Relaxed surfaces of ZnCN2 (R-3m)

Miller indices refer to the conventional cell with roughly a = 3.3 Å, c = 13.7 Å. A slab's termination, or an adsorbate's site, needn't be the most stable one. Unless it was free, the lattice is the bulk crystal's, which may come from another functional.

A (01-12) slab (6 C, 12 N and 6 Zn atoms), relaxed in r2SCAN:
24
Lattice="3.2379 0 0 0 5.0275 0 0 0 27.8666" pbc="T T F"
N 0 0.366 7.083
C 0 1.537 7.409
Zn 1.619 4.132 7.552
N 0 2.723 7.773
N 1.619 4.32 9.655
Zn 0 2.95 10.007
C 1.619 0.449 10.056
N 1.619 1.605 10.457
N 0 3.271 12.2
Zn 1.619 1.916 12.642
C 0 4.416 12.634
N 0 0.536 13.066
N 1.619 2.22 14.8
Zn 0 0.841 15.225
C 1.619 3.368 15.233
N 1.619 4.513 15.666
N 0 1.151 17.41
C 0 2.307 17.81
Zn 1.619 4.833 17.86
N 0 3.464 18.211
N 1.619 0.033 20.093
Zn 0 3.652 20.315
C 1.619 1.219 20.457
N 1.619 2.39 20.784

A (11-20) slab (7 C, 14 N and 7 Zn atoms), relaxed in r2SCAN:
28
Lattice="5.0275 0 0 -2.0853 5.2061 0 0 0 23.6536" pbc="T T F"
C 1.471 2.603 6.921
N 0.455 1.912 6.953
N 2.487 3.294 6.953
Zn 0 0 7.19
Zn -1.043 2.603 8.437
C 2.514 0 8.596
N 3.611 0.537 8.603
N -0.668 4.669 8.603
N 0.346 2.112 10.201
C 1.471 2.603 10.204
N 2.596 3.095 10.201
Zn 0 0 10.254
C 2.514 0 11.827
N 3.644 0.468 11.827
Zn -1.043 2.603 11.827
N -0.702 4.738 11.827
Zn 0 0 13.4
C 1.471 2.603 13.449
N 0.346 2.112 13.452
N 2.596 3.095 13.452
C 2.514 0 15.058
N 3.611 0.537 15.05
N -0.668 4.669 15.05
Zn -1.043 2.603 15.216
Zn 0 0 16.464
N 0.455 1.912 16.7
C 1.471 2.603 16.733
N 2.487 3.294 16.7

A (11-26) slab (8 C, 16 N and 8 Zn atoms), relaxed in r2SCAN:
32
Lattice="5.6082 0 0 1.8694 5.6802 0 0 0 24.6484" pbc="T T F"
N 5.184 4.696 7.181
C 3.517 0.092 7.648
Zn 4.408 3.066 7.886
N 3.691 1.223 8.201
N 2.578 3.781 8.507
C 2.676 4.853 9.054
Zn 1.911 1.983 9.171
N 0.912 0.259 9.642
N 5.555 2.878 9.659
Zn 4.644 1.048 10.242
C 5.575 3.909 10.321
N 5.597 4.941 10.979
N 2.827 1.932 11.053
Zn 1.859 0.133 11.673
C 2.816 2.981 11.691
N 5.61 1.023 12.319
N 2.802 4.02 12.33
C 5.596 2.063 12.957
Zn 6.554 4.911 12.976
N 5.585 3.112 13.595
N 2.815 0.103 13.669
C 2.837 1.135 14.327
Zn 3.768 3.996 14.406
N 2.857 2.166 14.989
N 1.892 4.784 15.007
Zn 6.501 3.061 15.477
C 0.128 0.191 15.594
N 5.834 1.263 16.142
N 4.721 3.82 16.448
Zn 4.005 1.977 16.763
C 4.895 4.952 17.001
N 3.228 0.348 17.468
